Relaxed structures: Pnma NaMgF3(010) on I-42m Cu2WS4(001)

1 cell of NaMgF3(010) on 1 of Cu2WS4(001), with [100] along [100]; the film is strained by +2.4% and −0.8% in the plane and −0.3% along its normal. The learned potential PET-MAD placed the film on the substrate, for up to three pairs of terminations. DFT then relaxed up to 6 Å on each side of the interface, with the rest of the substrate held and the rest of the film rigid, and the same atoms of each slab alone.

The interface (8 Cu, 30 F, 10 Mg, 10 Na, 16 S and 4 W atoms), relaxed in r2SCAN+rVV10:
78
Lattice="5.3975 0 0 0 5.3975 0 0 0 51.2" pbc="T T F"
S 1.407 1.408 6.765
S 3.988 3.987 6.765
Cu 2.697 0 8.064
Cu 0 2.694 8.068
W 2.698 2.698 8.053
S 3.982 1.41 9.351
S 1.409 3.984 9.351
S 1.288 1.288 11.883
S 4.109 4.109 11.883
W 0 0 13.172
Cu 2.699 0 13.172
Cu 0 2.699 13.172
S 4.109 1.288 14.46
S 1.288 4.109 14.46
S 1.411 1.411 16.935
S 3.987 3.987 16.935
Cu 2.699 0 18.224
Cu 0 2.699 18.224
W 2.699 2.699 18.224
S 3.987 1.411 19.513
S 1.411 3.987 19.513
S 1.299 1.29 21.997
S 4.138 4.107 21.998
W 0.02 0 23.296
Cu 2.719 0 23.273
Cu 0.021 2.699 23.298
S 4.11 1.294 24.562
S 1.33 4.104 24.562
F 2.411 2.461 27.054
F 5.108 2.912 27.07
Mg 3.981 1.398 27.464
Mg 1.281 3.973 27.463
F 0.087 0.154 27.703
F 2.786 5.218 27.674
Na 1.497 1.258 29.231
Na 4.196 4.111 29.225
F 3.817 1.851 29.335
F 1.128 3.519 29.335
F 0.179 0.243 30.816
F 2.877 5.127 30.808
Mg 3.973 1.333 31.223
Mg 1.276 4.036 31.223
F 2.385 2.437 31.609
F 5.085 2.932 31.607
F 4.143 0.811 33.112
Na 1.016 1.396 33.112
Na 3.712 3.969 33.111
F 1.458 4.558 33.112
F 2.387 2.424 34.622
F 5.088 2.937 34.614
Mg 3.989 1.331 34.994
Mg 1.291 4.03 34.993
F 0.191 0.236 35.367
F 2.889 5.125 35.372
Na 1.561 1.267 36.875
F 3.835 1.855 36.875
F 1.124 3.504 36.876
Na 4.265 4.093 36.876
F 0.19 0.236 38.384
F 2.888 5.127 38.379
Mg 3.988 1.333 38.757
Mg 1.289 4.03 38.758
F 2.388 2.426 39.13
F 5.088 2.937 39.138
Na 1.02 1.39 40.634
Na 3.72 3.971 40.636
F 4.145 0.823 40.652
F 1.452 4.543 40.651
F 2.372 2.412 42.178
F 5.073 2.952 42.178
Mg 3.993 1.319 42.556
Mg 1.296 4.047 42.555
F 0.212 0.264 42.91
F 2.912 5.101 42.909
Na 1.579 1.447 44.263
Na 4.278 3.92 44.26
F 3.812 1.76 44.443
F 1.111 3.606 44.444

The strained slab of Pnma NaMgF3(010) alone (30 F, 10 Mg and 10 Na atoms), relaxed in r2SCAN+rVV10:
50
Lattice="5.3975 0 0 0 5.3975 0 0 0 30.72" pbc="T T F"
F 2.479 2.503 6.664
F 5.176 2.87 6.663
Mg 4.007 1.409 7.083
Mg 1.308 3.962 7.084
F 0.086 0.127 7.305
F 2.786 5.244 7.304
Na 1.509 1.253 8.845
Na 4.207 4.119 8.846
F 3.846 1.857 8.956
F 1.146 3.516 8.957
F 0.191 0.241 10.434
F 2.889 5.133 10.429
Mg 3.988 1.336 10.845
Mg 1.29 4.037 10.845
F 2.402 2.441 11.231
F 5.101 2.932 11.232
F 4.156 0.813 12.733
Na 1.029 1.399 12.733
Na 3.725 3.971 12.732
F 1.471 4.56 12.733
F 2.4 2.426 14.243
F 5.101 2.94 14.235
Mg 4.002 1.334 14.616
Mg 1.304 4.032 14.614
F 0.204 0.239 14.988
F 2.902 5.128 14.994
Na 1.574 1.269 16.496
F 3.848 1.858 16.497
F 1.137 3.506 16.497
Na 4.278 4.096 16.497
F 0.203 0.238 18.005
F 2.901 5.129 18
Mg 4.001 1.336 18.378
Mg 1.302 4.033 18.38
F 2.401 2.429 18.751
F 5.101 2.939 18.759
F 4.158 0.825 20.273
Na 1.034 1.393 20.255
Na 3.733 3.974 20.257
F 1.465 4.545 20.273
F 2.385 2.414 21.799
F 5.086 2.955 21.799
Mg 4.006 1.321 22.177
Mg 1.309 4.049 22.176
F 0.225 0.266 22.531
F 2.925 5.104 22.53
Na 1.592 1.449 23.884
Na 4.291 3.923 23.881
F 3.825 1.763 24.064
F 1.124 3.609 24.065

The interface (8 Cu, 30 F, 10 Mg, 10 Na, 16 S and 4 W atoms), relaxed in r2SCAN+rVV10:
78
Lattice="5.3975 0 0 0 5.3975 0 0 0 51.2" pbc="T T F"
S 1.407 1.408 6.669
S 3.988 3.987 6.669
Cu 2.697 0 7.968
Cu 0 2.694 7.972
W 2.698 2.698 7.956
S 3.982 1.41 9.255
S 1.409 3.984 9.255
S 1.288 1.288 11.787
S 4.109 4.109 11.787
W 0 0 13.075
Cu 2.699 0 13.075
Cu 0 2.699 13.075
S 4.109 1.288 14.364
S 1.288 4.109 14.364
S 1.411 1.411 16.839
S 3.987 3.987 16.839
Cu 2.699 0 18.128
Cu 0 2.699 18.128
W 2.699 2.699 18.128
S 3.987 1.411 19.416
S 1.411 3.987 19.416
S 1.246 1.289 21.944
S 4.08 4.114 21.941
W 5.358 0.006 23.242
Cu 5.36 2.703 23.234
Cu 2.657 5.39 23.224
S 4.047 1.303 24.507
S 1.251 4.109 24.522
F 1.85 1.515 27.093
F 4.544 3.354 27.098
Na 5.031 1.182 27.285
Na 2.324 3.674 27.287
F 3.672 0.028 28.662
F 0.973 4.842 28.658
Mg 2.042 1.074 28.979
Mg 4.74 3.794 28.98
F 0.419 2.162 29.362
F 3.117 2.708 29.363
F 2.188 0.583 30.893
Na 4.466 1.137 30.898
Na 1.768 3.735 30.895
F 4.891 4.288 30.893
F 0.424 2.179 32.417
F 3.125 2.692 32.409
Mg 2.026 1.086 32.789
Mg 4.725 3.785 32.788
F 0.925 4.88 33.167
F 3.625 5.389 33.162
Na 4.995 1.022 34.67
F 1.872 1.61 34.67
F 4.558 3.259 34.671
Na 2.301 3.848 34.671
F 0.924 4.882 36.174
F 3.623 5.388 36.179
Mg 2.025 1.089 36.552
Mg 4.723 3.786 36.553
F 0.424 2.181 36.925
F 3.124 2.692 36.933
F 2.18 0.566 38.435
Na 4.45 1.151 38.435
Na 1.748 3.724 38.434
F 4.892 4.313 38.435
F 0.427 2.192 39.941
F 3.127 2.687 39.935
Mg 2.015 1.089 40.321
Mg 4.715 3.79 40.321
F 0.911 4.89 40.734
F 3.61 5.386 40.728
F 1.877 1.609 42.207
F 4.572 3.273 42.209
Na 4.953 1.007 42.3
Na 2.252 3.878 42.306
F 0.827 4.998 43.868
F 3.525 5.283 43.87
Mg 2.044 1.166 44.08
Mg 4.743 3.719 44.08
F 0.516 2.26 44.509
F 3.216 2.626 44.513

The strained slab of Pnma NaMgF3(010) alone (30 F, 10 Mg and 10 Na atoms), relaxed in r2SCAN+rVV10:
50
Lattice="5.3975 0 0 0 5.3975 0 0 0 30.72" pbc="T T F"
F 1.81 1.513 6.654
F 4.508 3.37 6.653
Na 4.975 1.212 6.826
Na 2.276 3.671 6.827
F 3.638 0.04 8.212
F 0.939 4.842 8.21
Mg 2.001 1.078 8.539
Mg 4.7 3.804 8.539
F 0.378 2.166 8.913
F 3.076 2.716 8.913
F 2.154 0.587 10.448
F 4.857 4.295 10.448
Na 4.431 1.144 10.458
Na 1.734 3.738 10.456
F 0.392 2.183 11.973
F 3.093 2.697 11.965
Mg 1.994 1.091 12.345
Mg 4.694 3.79 12.344
F 0.894 4.885 12.723
F 3.594 5.393 12.718
Na 4.964 1.026 14.226
F 1.84 1.615 14.226
F 4.527 3.263 14.227
Na 2.27 3.853 14.227
F 0.893 4.886 15.73
F 3.592 5.393 15.735
Mg 1.993 1.093 16.108
Mg 4.692 3.79 16.109
F 0.393 2.186 16.481
F 3.093 2.697 16.488
F 2.148 0.571 17.991
Na 4.419 1.156 17.991
Na 1.717 3.728 17.989
F 4.861 4.317 17.991
F 0.396 2.196 19.496
F 3.096 2.692 19.491
Mg 1.984 1.094 19.877
Mg 4.683 3.795 19.877
F 0.88 4.895 20.29
F 3.578 5.391 20.284
F 1.845 1.613 21.763
F 4.54 3.277 21.765
Na 4.922 1.011 21.856
Na 2.22 3.882 21.861
F 0.795 5.003 23.423
F 3.494 5.288 23.426
Mg 2.013 1.17 23.636
Mg 4.712 3.724 23.635
F 0.485 2.264 24.065
F 3.185 2.631 24.068
